Relaxed structures: Fm-3m NaCl(110) on F-43m GaN(110)

2 cells of NaCl(110) on 3 of GaN(110), with [001] along [1-1-2]; the film is strained by −0.8% and −0.8% in the plane and +0.7% along its normal. The learned potential PET-MAD placed the film on the substrate, for up to three pairs of terminations. DFT then relaxed up to 6 Å on each side of the interface, with the rest of the substrate held and the rest of the film rigid, and the same atoms of each slab alone.

The interface (20 Cl, 36 Ga, 36 N and 20 Na atoms), relaxed in r2SCAN+rVV10:
112
Lattice="3.1795 4.4965 0 -6.359 4.4965 0 0 0 51.2" pbc="T T F"
N -3.177 3.362 6.869
N 0.003 3.362 6.869
N -3.177 7.858 6.869
Ga -1.588 2.466 7.097
Ga 1.592 2.466 7.097
Ga -1.588 6.962 7.097
Ga 0.002 0.015 8.427
Ga -3.177 4.512 8.427
Ga 0.002 4.512 8.427
N -4.768 5.612 8.467
N -1.588 5.612 8.467
N 1.591 5.612 8.467
Ga -1.589 2.258 10.078
Ga 1.591 2.258 10.078
N -3.179 3.382 10.051
N 0.001 3.382 10.051
Ga -1.589 6.754 10.078
N -3.179 7.878 10.051
Ga 0 0 11.644
N -1.59 1.124 11.644
Ga -3.179 4.497 11.644
Ga 0 4.497 11.644
N -4.769 5.621 11.644
N -1.59 5.621 11.644
Ga -1.59 2.248 13.234
Ga 1.59 2.248 13.234
N -3.179 3.372 13.234
N 0 3.372 13.234
Ga -1.59 6.745 13.234
N -3.179 7.869 13.234
Ga 0 0 14.824
N -1.59 1.124 14.824
Ga -3.179 4.497 14.824
Ga 0 4.497 14.824
N -4.769 5.621 14.824
N -1.59 5.621 14.824
Ga -1.59 2.248 16.414
Ga 1.59 2.248 16.414
N -3.179 3.372 16.414
N 0 3.372 16.414
Ga -1.59 6.745 16.414
N -3.179 7.869 16.414
Ga 0 0 18.003
N -1.59 1.124 18.003
Ga -3.179 4.497 18.003
Ga 0 4.497 18.003
N -4.769 5.621 18.003
N -1.59 5.621 18.003
Ga -1.586 2.245 19.595
Ga 1.587 2.246 19.599
N -3.179 3.364 19.575
N 0.001 3.374 19.598
Ga -1.591 6.744 19.584
N -3.181 7.865 19.588
Ga -3.178 4.501 21.133
N -1.585 1.13 21.18
Ga 0.004 4.503 21.185
Ga 3.172 4.492 21.174
N -4.775 5.617 21.185
N -1.59 5.621 21.158
N -3.172 3.343 22.729
Ga 1.568 2.242 22.818
Ga -1.564 2.252 22.801
N 0.011 3.38 22.808
Ga -1.596 6.758 22.77
N -3.2 7.842 22.765
Ga -3.167 4.711 24.051
Ga -0.023 0.077 24.248
Ga 0.005 4.695 24.252
N -1.601 5.628 24.31
N -1.562 1.148 24.368
N -4.785 5.555 24.363
Cl -3.073 7.822 26.426
Na -1.742 2.113 26.524
Cl -0.104 4.252 26.691
Na -4.658 5.594 26.684
Na -1.579 6.037 28.312
Cl -3.206 3.803 28.372
Cl -0.011 1.543 28.711
Na 1.643 3.801 28.674
Na -1.623 2.733 30.502
Na -4.746 4.847 30.515
Cl -0.021 4.966 30.487
Cl -3.137 7.085 30.47
Cl 0.003 1.534 32.49
Cl -3.177 3.782 32.49
Na 1.592 3.782 32.49
Na -1.587 6.03 32.49
Na -1.587 2.658 34.467
Na -4.767 4.906 34.467
Cl 0.003 4.906 34.467
Cl -3.177 7.154 34.467
Cl 0.003 1.534 36.444
Cl -3.177 3.782 36.444
Na 1.592 3.782 36.444
Na -1.587 6.03 36.444
Na -1.587 2.658 38.421
Na -4.767 4.906 38.421
Cl 0.003 4.906 38.421
Cl -3.177 7.154 38.421
Cl 0.004 1.534 40.415
Cl -3.176 3.782 40.415
Na 1.588 3.784 40.366
Na -1.591 6.032 40.366
Cl 0.002 4.91 42.348
Cl -3.178 7.158 42.348
Na -1.584 2.66 42.443
Na -4.764 4.909 42.443
Na 1.589 3.786 44.178
Na -1.59 6.034 44.178
Cl 0.004 1.534 44.381
Cl -3.176 3.782 44.381

The strained slab of Fm-3m NaCl(110) alone (20 Cl and 20 Na atoms), relaxed in r2SCAN+rVV10:
40
Lattice="3.1795 4.4965 0 -6.359 4.4965 0 0 0 32" pbc="T T F"
Cl 0.002 4.89 7.077
Cl -3.183 7.126 7.073
Na -1.595 2.647 7.276
Na -4.779 4.881 7.273
Na 1.59 3.764 9.004
Na -1.594 6.012 9.008
Cl -0.002 1.517 9.107
Cl -3.185 3.763 9.109
Cl -0.003 4.886 11.045
Cl -3.178 7.141 11.044
Na -1.595 2.638 11.093
Na -4.767 4.896 11.091
Cl 0.002 1.518 13.035
Cl -3.178 3.766 13.035
Na 1.592 3.766 13.035
Na -1.588 6.014 13.035
Na -1.588 2.642 15.012
Na -4.767 4.89 15.012
Cl 0.002 4.89 15.012
Cl -3.178 7.138 15.012
Cl 0.002 1.518 16.989
Cl -3.178 3.766 16.989
Na 1.592 3.766 16.989
Na -1.588 6.014 16.989
Na -1.588 2.642 18.966
Na -4.767 4.89 18.966
Cl 0.002 4.89 18.966
Cl -3.178 7.138 18.966
Na 1.588 3.767 20.911
Na -1.592 6.016 20.911
Cl 0.003 1.518 20.96
Cl -3.177 3.766 20.96
Cl 0.001 4.893 22.894
Cl -3.179 7.142 22.894
Na -1.585 2.644 22.989
Na -4.764 4.892 22.989
Na 1.588 3.77 24.724
Na -1.591 6.018 24.724
Cl 0.003 1.518 24.927
Cl -3.177 3.766 24.927
